Relaxed point defects in TiFeSi (Pnma)

Each is one defect in a periodic cell, named by the atoms that it adds and removes. Nearby atoms may have rearranged, and its site needn't be the most stable one. Unless it was free, the lattice is the bulk crystal's, which may come from another functional.

One Ti vacancy (Fe16Si16Ti15, net moment 32.8 μB), relaxed in r2SCAN:
47
Lattice="-6.3199 -6.8823 0 6.3199 -6.8823 0 6.3199 0 7.3924" pbc="T T T"
Fe 2.361 -11.147 0.44
Fe -3.959 -7.779 0.44
Fe 2.346 -7.737 0.459
Fe 2.346 -4.307 0.459
Si -1.616 -7.758 0.954
Si 4.798 -7.625 0.99
Si 4.798 -4.419 0.99
Si -1.616 -4.286 0.954
Ti 0.245 -9.466 1.259
Ti 0.245 -6.022 1.272
Ti 0.245 -2.578 1.259
Ti 3.401 -9.46 2.408
Ti -2.894 -6.022 2.397
Ti 3.382 -6.022 2.439
Ti 3.401 -2.584 2.408
Si 1.474 -11.258 2.642
Si 7.794 -7.669 2.642
Si 1.527 -7.753 2.731
Si 1.527 -4.291 2.731
Fe -0.834 -7.738 3.229
Fe -0.834 -4.306 3.229
Fe 5.479 -7.763 3.253
Fe 5.479 -4.281 3.253
Fe 0.849 -9.5 4.13
Fe 7.169 -9.426 4.13
Fe 7.149 -6.022 4.145
Fe 0.844 -6.022 4.155
Si 4.788 -9.481 4.672
Si -1.533 -6.022 4.663
Si 4.786 -6.022 4.659
Si 4.788 -2.563 4.672
Ti 2.899 -11.191 4.938
Ti 9.219 -7.735 4.938
Ti 2.922 -7.742 4.975
Ti 2.922 -4.302 4.975
Ti 6.099 -11.192 6.098
Ti -0.221 -7.735 6.098
Ti 6.076 -7.74 6.1
Ti 6.076 -4.304 6.1
Si 1.633 -9.479 6.408
Si 7.953 -9.447 6.408
Si 7.948 -6.022 6.414
Si 1.632 -6.022 6.463
Fe 4.001 -6.022 6.934
Fe 10.309 -6.022 6.924
Fe 4.016 -9.532 6.955
Fe 4.016 -2.512 6.955

One Fe vacancy (Fe15Si16Ti16, net moment 29.4 μB), relaxed in r2SCAN:
47
Lattice="-6.3199 -6.8823 0 6.3199 -6.8823 0 6.3199 0 7.3924" pbc="T T T"
Fe 2.336 -11.19 0.486
Fe -3.984 -7.736 0.486
Fe 2.323 -7.748 0.478
Fe 2.323 -4.296 0.478
Si 4.684 -7.758 0.987
Si -1.594 -7.746 0.973
Si -1.594 -4.298 0.973
Si 4.684 -4.286 0.987
Ti 0.271 -9.487 1.303
Ti 0.273 -6.022 1.293
Ti 6.547 -6.022 1.291
Ti 0.271 -2.557 1.303
Ti 3.377 -9.505 2.426
Ti -2.88 -6.022 2.415
Ti 3.422 -6.022 2.437
Ti 3.377 -2.539 2.426
Si 1.549 -7.748 2.748
Si 1.549 -4.296 2.748
Si 1.497 -11.298 2.83
Si 7.817 -7.629 2.83
Fe 5.483 -7.795 3.239
Fe 5.483 -4.249 3.239
Fe -0.818 -7.741 3.255
Fe -0.818 -4.303 3.255
Fe 0.841 -9.476 4.16
Fe 7.161 -9.45 4.16
Fe 0.843 -6.022 4.168
Si 4.852 -6.022 4.633
Si 4.782 -12.904 4.678
Si 4.795 -9.472 4.678
Si 4.795 -2.572 4.678
Ti 2.948 -11.161 5.016
Ti 9.268 -7.766 5.016
Ti 2.936 -7.728 4.985
Ti 2.936 -4.316 4.985
Ti 6.08 -11.193 6.131
Ti 6.093 -7.751 6.103
Ti -0.24 -7.733 6.131
Ti 6.093 -4.293 6.103
Si 7.955 -9.478 6.432
Si 1.635 -9.449 6.432
Si 1.64 -6.022 6.441
Si 7.955 -6.022 6.417
Fe 4.003 -9.453 6.944
Fe 4.026 -6.022 6.932
Fe 4.003 -2.591 6.944
Fe 10.32 -6.022 6.955

One Si vacancy (Fe16Si15Ti16, net moment 31.6 μB), relaxed in r2SCAN:
47
Lattice="-6.3199 -6.8823 0 6.3199 -6.8823 0 6.3199 0 7.3924" pbc="T T T"
Fe 2.27 -7.555 0.377
Fe 2.27 -4.489 0.377
Fe 2.334 -11.174 0.455
Fe -3.986 -7.753 0.455
Si -1.619 -7.745 0.973
Si 4.682 -7.729 0.968
Si -1.619 -4.299 0.973
Si 4.682 -4.315 0.968
Ti 0.243 -9.475 1.283
Ti 0.262 -6.022 1.282
Ti 6.574 -6.022 1.277
Ti 0.243 -2.569 1.283
Ti 3.411 -9.47 2.421
Ti -2.906 -6.022 2.423
Ti 3.41 -6.022 2.422
Ti 3.411 -2.574 2.421
Si 1.537 -11.192 2.732
Si 1.538 -7.748 2.718
Si 7.857 -7.735 2.732
Si 1.538 -4.296 2.718
Fe -0.829 -7.747 3.243
Fe 5.485 -7.746 3.246
Fe -0.829 -4.297 3.243
Fe 5.485 -4.298 3.246
Fe 0.837 -9.473 4.162
Fe 7.157 -9.454 4.162
Fe 0.851 -6.022 4.157
Fe 7.174 -6.022 4.204
Si 4.778 -9.476 4.675
Si -1.509 -6.022 4.668
Si 4.793 -6.022 4.678
Si 4.778 -2.567 4.675
Ti 2.91 -11.233 5.001
Ti 2.913 -7.758 4.973
Ti 9.23 -7.693 5.001
Ti 2.913 -4.286 4.973
Ti 6.099 -11.179 6.119
Ti -0.221 -7.747 6.119
Ti 6.08 -7.745 6.114
Ti 6.08 -4.299 6.114
Si 1.636 -9.502 6.439
Si 7.956 -9.425 6.439
Si 1.642 -6.022 6.427
Fe 3.996 -9.472 6.942
Fe 4.014 -6.022 6.939
Fe 10.297 -6.022 6.902
Fe 3.996 -2.572 6.942
